Relaxed point defects in Sr2Bi2O5 (P21/m)

Each is one defect in a periodic cell, named by the atoms that it adds and removes. Nearby atoms may have rearranged, and its site needn't be the most stable one. Unless it was free, the lattice is the bulk crystal's, which may come from another functional.

Bi in place of one O atom (Bi13O29Sr12, charge +5), loosely relaxed in r2SCAN:
54
Lattice="-7.4328 -6.1858 -0.0103 1.9305 -6.1858 -7.4204 5.5023 -6.1858 7.4307" pbc="T T T"
Sr 0.207 -7.825 -4.977
Bi -2.279 -10.643 -4.529
O 2.313 -9.044 -4.361
O -4.007 -12.098 -4.295
O -4.152 -9.513 -4.188
Bi -3.44 -14.099 -3.854
Bi -3.55 -7.48 -3.913
O -1.08 -12.191 -3.051
O -0.172 -6.167 -3.067
O -1.337 -9.451 -2.965
Sr 1.672 -10.791 -2.457
Sr 1.793 -4.684 -2.517
Bi -2.292 -11.072 -1.639
O 4.16 -10.806 -1.624
Sr -0.692 -7.723 -1.2
Sr -0.418 -1.531 -1.083
Sr -0.571 -14.114 -1.021
O 1.535 -15.455 -0.57
O 1.291 -12.438 -0.568
O 1.235 -9.053 -0.547
O -5.862 -6.384 -0.482
O -5.167 -9.529 -0.4
Bi 2.81 -13.842 -0.32
Bi 2.957 -7.924 -0.171
Bi -4.228 -7.627 -0.249
O 2.193 -5.946 -0.229
Bi -2.868 -4.57 -0.08
O -2.051 -9.573 0.03
O -2.033 -12.254 0.203
O -1.431 -3.183 0.433
Bi 4.502 -10.922 0.468
O -1.614 -6.163 0.498
O 5.981 -12.363 0.634
O -1.541 -15.581 0.717
Bi -3.769 -10.719 0.884
Sr 0.485 -17.057 1.008
Sr 0.25 -10.833 1.054
Sr 0.347 -4.698 1.225
O 3.193 -13.941 1.811
O -4.126 -8.176 1.839
O 3.078 -7.886 1.941
Sr -1.823 -13.858 2.551
Sr -1.724 -7.665 2.672
O 0.316 -12.626 2.824
O 0.253 -9.241 2.93
O 0.379 -6.25 3.148
Bi 1.655 -7.858 3.545
Bi 4.057 -10.792 3.786
Bi 3.567 -4.732 4.149
O -2.54 -9.357 4.428
O -2.43 -12.334 4.486
O 5.382 -9.347 4.451
Sr -0.331 -10.875 4.817
O 2.526 -10.903 5.242

Bi in place of one O atom (Bi13O29Sr12, charge -1), loosely relaxed in r2SCAN:
54
Lattice="-7.4328 -6.1858 -0.0103 1.9305 -6.1858 -7.4204 5.5023 -6.1858 7.4307" pbc="T T T"
O -2.372 -8.042 -5.549
Sr 0.248 -7.774 -4.937
O 2.476 -9.232 -4.48
O 2.224 -6.26 -4.452
O -5.233 -9.231 -4.406
Bi -3.746 -13.834 -3.976
Bi -3.723 -7.91 -3.868
Bi -1.284 -10.88 -3.791
O -0.808 -6.223 -3.136
O -0.083 -12.357 -2.977
O -0.138 -9.325 -3.047
Sr 1.044 -4.659 -2.683
Sr 1.86 -10.795 -2.5
Bi -3.448 -10.774 -1.945
O -3.298 -4.785 -1.852
O 4.308 -10.738 -1.778
Sr -0.375 -13.855 -1.06
Sr -0.527 -7.858 -1.111
O 1.339 -6.264 -0.652
O -6.104 -6.259 -0.576
O 1.274 -3.006 -0.643
O 1.518 -15.425 -0.516
O 1.654 -9.213 -0.492
O 1.778 -12.428 -0.44
Bi -4.68 -7.759 -0.367
Bi 2.924 -7.574 -0.368
Bi 3.039 -14.052 -0.237
Bi 4.405 -10.724 0.318
Bi -2.998 -4.782 0.278
O -1.552 -15.475 0.499
O 5.727 -12.312 0.532
O -1.511 -6.19 0.546
O -1.643 -3.215 0.483
O -1.2 -12.321 0.687
Bi -2.625 -10.815 0.763
O -1.176 -9.332 0.773
Sr 0.382 -17.01 1.076
Sr 0.44 -4.641 1.051
Sr 0.757 -10.831 1.194
O -4.366 -7.666 1.753
O 3.239 -7.441 1.757
Sr -1.654 -13.888 2.535
Sr -1.366 -7.716 2.605
O 0.642 -6.196 2.996
O 0.595 -12.425 3.145
O 0.83 -9.215 3.178
Bi 2.067 -7.584 3.535
Bi 3.299 -10.933 3.8
Bi -3.754 -10.669 3.919
O 4.593 -9.332 4.243
O -2.49 -12.263 4.336
O -2.308 -9.274 4.392
Sr -0.315 -10.837 4.909
Sr 4.813 -7.699 6.27

Bi in place of one O atom (Bi13O29Sr12, charge -3), loosely relaxed in r2SCAN:
54
Lattice="-7.4328 -6.1858 -0.0103 1.9305 -6.1858 -7.4204 5.5023 -6.1858 7.4307" pbc="T T T"
O -2.392 -8.03 -5.572
Sr 0.235 -7.785 -4.93
O 2.47 -9.224 -4.481
O -5.276 -9.229 -4.395
O 2.179 -6.246 -4.434
Bi -3.763 -13.805 -3.894
Bi -1.299 -10.882 -3.806
Bi -3.752 -7.918 -3.786
O -0.823 -6.223 -3.123
O -0.083 -12.347 -2.963
O -0.144 -9.332 -3.027
Sr 1.033 -4.662 -2.689
Sr 1.87 -10.776 -2.5
Bi -3.463 -10.768 -1.955
O 4.321 -10.735 -1.775
O -3.286 -4.771 -1.839
Sr -0.329 -13.856 -1.053
Sr -0.497 -7.862 -1.094
O 1.331 -6.252 -0.671
O 1.253 -3.032 -0.681
O -6.105 -6.268 -0.582
O 1.54 -15.433 -0.537
O 1.655 -9.216 -0.479
Bi -4.649 -7.792 -0.452
Bi 2.958 -7.56 -0.459
O 1.781 -12.416 -0.448
Bi 3.081 -14.041 -0.289
Bi 4.42 -10.719 0.322
Bi -2.999 -4.789 0.297
O -1.519 -15.486 0.49
O 5.756 -12.299 0.533
O -1.617 -3.233 0.486
O -1.485 -6.18 0.551
O -1.189 -12.316 0.666
Bi -2.646 -10.824 0.773
O -1.174 -9.345 0.774
Sr 0.424 -17.021 1.09
Sr 0.47 -4.635 1.055
Sr 0.759 -10.833 1.192
O -4.405 -7.641 1.751
O 3.202 -7.448 1.755
Sr -1.678 -13.883 2.525
Sr -1.387 -7.716 2.606
O 0.619 -6.194 3.014
O 0.59 -12.41 3.132
O 0.8 -9.227 3.174
Bi 2.048 -7.594 3.59
Bi 3.282 -10.938 3.793
Bi -3.761 -10.67 3.909
O 4.593 -9.341 4.24
O -2.48 -12.254 4.341
O -2.303 -9.287 4.4
Sr -0.301 -10.855 4.911
Sr 4.835 -7.7 6.275

Bi in place of one O atom (Bi13O29Sr12, charge +2, atomic moments summing to 0.7 μB), loosely relaxed in r2SCAN:
54
Lattice="-7.4328 -6.1858 -0.0103 1.9305 -6.1858 -7.4204 5.5023 -6.1858 7.4307" pbc="T T T"
Sr -5.048 -11.113 -6.468
Sr 0.183 -7.763 -4.97
O 2.22 -9.211 -4.349
O 2.225 -6.193 -4.346
Bi 3.522 -7.725 -3.761
Bi -1.941 -10.985 -3.552
O -1.039 -6.336 -3.066
O -0.994 -9.169 -3.026
Bi -2.895 -7.77 -3.008
O -0.447 -12.239 -2.93
Sr 1.665 -10.88 -2.519
Sr 1.634 -4.675 -2.409
O -3.213 -10.986 -1.846
O 4.285 -10.791 -1.849
Sr -0.459 -1.664 -1.189
Sr -0.439 -13.934 -1.067
Sr -0.456 -7.763 -0.919
Bi 3.146 -13.962 -0.617
O 1.674 -12.486 -0.553
O 1.514 -9.255 -0.582
O -5.885 -6.351 -0.623
O 1.482 -6.274 -0.574
O 1.506 -3.117 -0.465
O 1.644 -15.42 -0.395
Bi 2.914 -7.752 -0.362
Bi -4.518 -7.828 -0.084
Bi -2.906 -10.894 0.291
Bi 4.513 -10.849 0.268
Bi -2.979 -4.648 0.265
O 5.862 -12.411 0.401
O -1.585 -6.156 0.548
O -1.56 -3.179 0.519
O -1.439 -15.606 0.621
O -1.453 -12.343 0.631
O -1.533 -9.385 0.583
Sr 0.551 -10.785 1.106
Sr 0.423 -4.653 1.145
O 3.275 -13.931 1.502
O 3.054 -7.762 1.757
Bi 1.188 -14.123 1.943
O -4.423 -7.627 2.091
Sr -2.048 -13.955 2.464
Sr -1.702 -7.739 2.598
O 0.448 -9.238 3.03
O 0.408 -6.258 3.036
O 1.234 -12.358 3.27
Bi 1.766 -7.723 3.467
Bi 3.508 -10.719 3.838
Bi -3.716 -10.786 3.916
O -2.4 -12.342 4.311
O 5.155 -9.486 4.297
O -2.36 -9.355 4.477
Sr -0.237 -10.879 4.886
O 2.325 -10.487 5.58

Bi in place of one O atom (Bi13O29Sr12, charge +4, atomic moments summing to 0.7 μB), loosely relaxed in r2SCAN:
54
Lattice="-7.4328 -6.1858 -0.0103 1.9305 -6.1858 -7.4204 5.5023 -6.1858 7.4307" pbc="T T T"
Sr -5.045 -11.104 -6.474
O -2.362 -8.013 -5.625
Sr 0.232 -7.763 -4.951
O 2.22 -9.204 -4.362
O 2.279 -6.177 -4.344
Bi 3.57 -7.739 -3.833
Bi -1.929 -11.014 -3.513
Bi -2.909 -7.787 -3.243
O -1.225 -6.397 -3.186
O -1.043 -9.141 -3.083
O -0.377 -12.208 -2.915
Sr 1.718 -10.85 -2.525
Sr 1.687 -4.68 -2.382
O -3.131 -11.074 -1.759
O 4.276 -10.82 -1.844
Sr -0.526 -13.994 -1.211
Sr -0.46 -1.658 -1.191
Sr -0.497 -7.75 -0.99
O 1.525 -9.207 -0.664
O -5.878 -6.351 -0.632
O 1.431 -6.254 -0.573
O 1.502 -3.11 -0.468
O 1.662 -15.348 -0.393
Bi 3.379 -14.098 -0.394
Bi 2.884 -7.692 -0.337
O 1.784 -12.585 -0.094
Bi -4.51 -7.841 -0.148
Bi 4.502 -10.799 0.269
Bi -3.04 -4.752 0.278
O 5.777 -12.429 0.434
Bi -2.743 -10.982 0.362
O -1.559 -6.153 0.52
O -1.77 -3.123 0.501
O -1.404 -15.589 0.579
O -1.5 -9.366 0.579
O -1.184 -12.37 0.728
Sr 0.383 -4.64 1.125
Sr 0.644 -10.536 1.162
Bi 1.011 -13.807 1.558
O 2.982 -7.841 1.79
O -4.397 -7.646 1.982
Sr -2.115 -14.022 2.492
Sr -1.689 -7.723 2.574
O 0.41 -6.206 3.029
O 1.354 -12.315 3.116
O 0.428 -9.167 3.14
Bi 1.744 -7.649 3.538
Bi 3.438 -10.661 3.845
Bi 3.685 -4.649 3.899
O -2.417 -12.376 4.306
O 5.165 -9.55 4.326
O -2.39 -9.388 4.408
Sr -0.268 -10.866 4.875
O 2.273 -10.486 5.608

Bi in place of one O atom (Bi13O29Sr12, charge -2, atomic moments summing to 0.6 μB), relaxed in r2SCAN:
54
Lattice="-7.4328 -6.1858 -0.0103 1.9305 -6.1858 -7.4204 5.5023 -6.1858 7.4307" pbc="T T T"
O -2.386 -8.027 -5.559
Sr 0.241 -7.779 -4.935
O 2.47 -9.228 -4.486
O -5.257 -9.23 -4.399
O 2.198 -6.253 -4.435
Bi -3.756 -13.821 -3.933
Bi -1.281 -10.881 -3.807
Bi -3.744 -7.91 -3.827
O -0.818 -6.229 -3.126
O -0.076 -12.352 -2.974
O -0.136 -9.329 -3.039
Sr 1.037 -4.663 -2.687
Sr 1.87 -10.785 -2.502
Bi -3.42 -10.773 -1.948
O -3.294 -4.774 -1.85
O 4.316 -10.735 -1.768
Sr -0.354 -13.854 -1.056
Sr -0.511 -7.862 -1.103
O 1.338 -6.26 -0.661
O 1.266 -3.02 -0.669
O -6.106 -6.262 -0.581
O 1.528 -15.428 -0.529
O 1.651 -9.219 -0.483
O 1.776 -12.42 -0.447
Bi -4.665 -7.773 -0.412
Bi 2.941 -7.574 -0.414
Bi 3.056 -14.043 -0.262
Bi 4.417 -10.722 0.327
Bi -2.999 -4.784 0.283
O -1.53 -15.482 0.498
O 5.747 -12.305 0.533
O -1.501 -6.186 0.545
O -1.63 -3.225 0.482
O -1.199 -12.318 0.678
Bi -2.637 -10.818 0.781
O -1.179 -9.336 0.775
Sr 0.456 -4.638 1.05
Sr 0.408 -17.016 1.087
Sr 0.755 -10.832 1.194
O -4.393 -7.651 1.749
O 3.222 -7.458 1.755
Sr -1.669 -13.887 2.532
Sr -1.375 -7.714 2.605
O 0.634 -6.193 3.002
O 0.581 -12.417 3.138
O 0.808 -9.22 3.176
Bi 2.055 -7.593 3.559
Bi 3.295 -10.938 3.797
Bi -3.76 -10.668 3.918
O 4.592 -9.338 4.244
O -2.489 -12.257 4.339
O -2.309 -9.277 4.397
Sr -0.312 -10.845 4.909
Sr 4.824 -7.7 6.272

Bi in place of one Sr atom (Bi13O30Sr11, charge +3), loosely relaxed in r2SCAN:
54
Lattice="-7.4328 -6.1858 -0.0103 1.9305 -6.1858 -7.4204 5.5023 -6.1858 7.4307" pbc="T T T"
Sr 0.269 -7.764 -4.857
O -4.982 -9.409 -4.742
O 2.429 -6.03 -4.695
O 2.45 -9.089 -4.368
Bi -3.677 -13.767 -3.976
Bi -3.67 -7.86 -3.992
Bi -1.785 -10.829 -3.538
O -0.472 -12.322 -3.029
O -0.462 -9.336 -3.044
O -0.47 -6.143 -3.05
Sr 1.654 -10.839 -2.548
Sr 1.622 -4.631 -2.522
O -3.181 -10.835 -1.912
O 4.321 -10.889 -1.788
O -3.155 -4.645 -1.837
Sr -0.583 -13.865 -1.126
Sr -0.461 -7.746 -1.099
O 1.572 -6.242 -0.559
O 1.583 -2.89 -0.584
O 1.521 -12.556 -0.533
O 1.569 -9.283 -0.498
O 1.32 -15.608 -0.267
Bi 2.941 -7.758 -0.271
Bi 2.841 -14.08 -0.235
Bi -4.506 -7.578 -0.213
O -6.067 -6.051 -0.244
Bi -2.992 -10.816 0.222
Bi 4.442 -10.851 0.287
Bi -2.869 -4.629 0.286
O -1.593 -12.322 0.534
O -1.6 -9.316 0.488
O -1.463 -6.101 0.538
O -1.507 -3.095 0.532
O -1.394 -15.687 0.602
O 6.057 -12.186 0.601
Bi 0.315 -17.021 1.058
Sr 0.434 -10.837 1.105
Sr 0.55 -4.621 1.113
O 3.193 -13.807 1.83
O 3.178 -7.818 1.843
O -4.237 -7.774 1.859
Sr -1.713 -13.884 2.54
Sr -1.596 -7.732 2.538
O 0.552 -6.226 3.019
O 0.484 -12.565 3.068
O 0.479 -9.247 3.054
Bi 1.837 -7.755 3.515
Bi 3.693 -10.827 3.921
Bi 3.708 -4.641 3.922
O -2.372 -12.304 4.405
O 5.068 -9.351 4.39
O -2.416 -9.328 4.431
Sr -0.294 -10.836 4.848
Sr 4.983 -7.763 6.293
